Y6Ga6SeS2 (C2/m)

This crystal was built from Y2Ga2Se (R-3m; itself a constructed crystal) by replacing 66.7% of the Se by S in an ordered pattern.

r2SCAN: meta-GGA DFT (VASP), gave the structure
PBEsol: plane-wave DFT (GPAW), relaxed for itself
PET-MAD-S 1.6: machine-learned potential, relaxed for itself

Computing times, on virtual CPUs of a shared Intel Xeon server
Method | k-points | One run
r2SCAN (VASP) | 5×5×4 | not given
r2SCAN (GPAW) | 5×5×4 | 34 min on 8 CPUs
PBEsol (GPAW) | 5×5×4 | 5 min on 4 CPUs
PET-MAD-S 1.6 | n/a | under 1 s on 1 CPU
One run is the wall time to compute the 15-atom cell from scratch, at fixed geometry with those k-points, plus any analysis of its bands, orbitals and charges, which differs between methods.

The formation energy's elemental references include the S8 molecule. The density of states is a broadened average over interpolated bands, and can be 20% or more from the value at the Fermi level itself. The k-mesh alone can make changes of about 3% in the density of states, so its trend here is hardly resolved.

The crystal is monoclinic (C2/m). Its primitive cell in extended XYZ format, in Å:
15
Lattice="6.1232 -3.5352 -0.0035 6.1213 3.5319 -0.0018 -2.0441 1.1802 7.4593" pbc="T T T"
Ga -0.01 0.006 4.024
Ga 4.08 -0.01 4.008
Ga 8.169 0.004 4.007
Ga 2.031 1.173 3.447
Ga 6.121 1.186 3.446
Ga 4.089 -2.361 3.432
Se 0 0 0
S 4.081 -0.001 -0.002
S 8.163 -0.002 -0.004
Y 4.043 2.334 1.649
Y 2.074 -1.197 1.649
Y 6.122 -1.136 1.647
Y 4.079 2.313 5.807
Y 2.005 -1.158 5.807
Y 6.158 -1.157 5.805

Method | Formation energy (eV/atom) | Volume per atom (Å³) | Bulk modulus (GPa) | Density of states within 0.4 eV of E_F (states/eV per atom)
r2SCAN | −1.390 | 21.51 | n/a | 0.22
PBEsol | −1.268 | 20.76 | n/a | 0.24
PET-MAD-S 1.6 | −1.386 | 21.56 | 75 | n/a

It has no band gap in r2SCAN, and the states at the Fermi level are mainly Y d.

At 0 K, PET-MAD-S 1.6 finds no imaginary vibration at the zone centre. Its r2SCAN energy of mixing from Y2Ga2Se and Y2Ga2S in the R-3m structure is +3 meV/atom.